Relaxed structures from a DFT study of Ge on Ga's site at the extrinsic stacking fault on (111) in GaAs (F-43m)

They can include metastable forms, forms that only their symmetry keeps from distorting, and reference structures, such as a clean host or a free molecule. Many lattices were held, and may come from another functional. Learned potentials proposed many of the starting structures, and made any amorphous part.

A periodic cell with the fault and a point defect at one site (84 As, 83 Ga and 1 Ge atoms, charge +1), relaxed in r2SCAN:
168
Lattice="12.0318 -6.9465 0 0 13.8931 0 0 0 22.9622" pbc="T T T"
Ga 10.042 -3.447 -0.001
Ga 4.026 -0.026 0
Ga 1.99 3.5 0
Ga 9.996 3.474 0
Ga 8.006 6.921 -0.001
Ga 2.036 10.42 0
As 6.016 -3.474 2.439
As 10.019 -3.466 2.444
As 0 0 2.441
As 4.02 0.003 2.445
As 8.021 0 2.438
As 2.012 3.481 2.445
As 6.015 3.473 2.44
As 10.024 3.464 2.445
As 0 6.948 2.44
As 4.011 6.947 2.438
As 8.011 6.95 2.444
As 2.008 10.41 2.445
Ga 8.017 -4.628 3.267
Ga 2.034 -1.174 3.255
Ga 6.025 -1.162 3.266
Ga 10.026 -1.148 3.266
Ga 0 2.349 3.254
Ga 4.016 2.318 3.268
Ga 8.013 2.31 3.266
Ga 2.006 5.799 3.266
Ga 6.008 5.785 3.266
Ga 9.998 5.773 3.255
Ga 0 9.257 3.268
Ga 4.019 9.257 3.266
As 8.021 -4.63 5.715
As 2 -1.154 5.706
As 6.017 -1.157 5.715
As 10.026 -1.158 5.715
As 0.001 2.308 5.706
As 4.013 2.316 5.716
As 8.023 2.314 5.715
As 2.007 5.789 5.715
As 6.016 5.789 5.715
As 10.034 5.792 5.706
As 0.001 9.26 5.716
As 4.011 9.261 5.715
Ga 10.025 -5.787 6.538
Ga 4.011 -2.315 6.533
Ga 8.022 -2.315 6.541
Ga 2.009 1.159 6.538
Ga 6.018 1.158 6.542
Ga 10.028 1.157 6.542
Ga 0.001 4.63 6.533
Ga 4.012 4.631 6.542
Ga 8.023 4.631 6.533
Ga 2.007 8.103 6.542
Ga 6.016 8.105 6.541
Ga 0.001 11.575 6.538
As 10.028 -5.79 9.004
As 4.01 -2.315 9.001
As 8.022 -2.316 9.006
As 2.006 1.157 9.004
As 6.018 1.157 9.007
As 10.028 1.157 9.007
As 0.001 4.628 9.001
As 4.012 4.631 9.007
As 8.025 4.632 9.001
As 2.006 8.103 9.007
As 6.017 8.104 9.006
As 0.001 11.578 9.004
Ga 8.022 -4.632 9.823
Ga 2.006 -1.158 9.824
Ga 6.016 -1.159 9.824
Ga 10.029 -1.16 9.824
Ga 0.001 2.314 9.824
Ga 4.012 2.315 9.823
Ga 8.022 2.316 9.824
Ga 2.005 5.787 9.824
Ga 6.018 5.787 9.824
Ga 10.028 5.788 9.824
Ga 0.001 9.261 9.824
Ga 4.011 9.263 9.824
As 8.023 -4.632 12.276
As 2.007 -1.159 12.276
As 6.017 -1.16 12.277
As 10.029 -1.158 12.277
As 0.001 2.315 12.276
As 4.011 2.314 12.276
As 8.022 2.316 12.277
As 2.005 5.788 12.277
As 6.018 5.787 12.277
As 10.027 5.788 12.276
As 0.001 9.262 12.276
As 4.013 9.262 12.277
Ga 6.019 -3.475 13.098
Ga 10.027 -3.474 13.096
Ga 0.001 -0.001 13.093
Ga 4.012 -0.001 13.096
Ga 8.022 -0.001 13.094
Ga 2.007 3.473 13.096
Ga 6.015 3.471 13.098
Ga 10.028 3.472 13.096
Ga 0.001 6.948 13.098
Ga 4.011 6.946 13.094
Ga 8.022 6.946 13.096
Ga 2.007 10.418 13.096
As 6.021 -3.476 15.572
As 10.027 -3.471 15.568
As 0.001 0 15.566
As 4.014 -0.001 15.568
As 8.022 0 15.566
As 2.007 3.475 15.568
As 6.013 3.47 15.572
As 10.026 3.471 15.568
As 4.012 6.946 15.566
As 8.02 6.945 15.568
As 0.001 6.951 15.572
As 2.008 10.418 15.568
Ga 8.027 -4.634 16.388
Ga 2.008 -1.159 16.374
Ga 6.02 -1.16 16.384
Ga 10.028 -1.154 16.384
Ga 0.001 2.317 16.374
Ga 4.007 2.312 16.389
Ga 8.02 2.314 16.384
Ga 2.006 5.792 16.384
Ga 6.014 5.787 16.384
Ga 10.026 5.788 16.374
Ga 0.002 9.268 16.389
Ga 4.015 9.261 16.384
As 2.014 -1.163 18.836
As 6.02 -1.16 18.843
As 10.026 -1.153 18.844
As 0 2.326 18.836
As 8.017 2.313 18.844
As 2.006 5.793 18.844
As 6.012 5.787 18.843
As 10.017 5.784 18.836
As 4.015 9.26 18.843
As 8.025 -4.633 18.854
As 4.007 2.313 18.854
As 0 9.267 18.854
Ga 10.041 -5.797 19.633
Ga 1.991 1.15 19.633
Ga 0 11.594 19.633
Ga 4.02 -2.32 19.656
Ga 8.026 -2.314 19.661
Ga 6.015 1.153 19.662
Ga 10.024 1.162 19.662
Ga 0 4.642 19.657
Ga 4.006 4.632 19.662
Ga 8.012 4.626 19.657
Ga 2.009 8.108 19.662
Ga 6.018 8.1 19.661
As 10.023 -5.787 22.121
As 4.023 -2.323 22.116
As 8.027 -2.321 22.12
As 2.008 1.16 22.121
As 6.007 1.155 22.12
As 10.028 1.166 22.12
As -0.001 4.646 22.116
As 4.004 4.626 22.12
As 8.008 4.624 22.116
As 2.003 8.113 22.12
As 6.024 8.102 22.119
As 0 11.574 22.121
Ge 0.001 0 22.943
Ga 8.021 0.001 22.948
Ga 4.011 6.947 22.948
Ga 6.027 -3.479 22.95
Ga 6.005 3.467 22.951
Ga 0 6.96 22.951
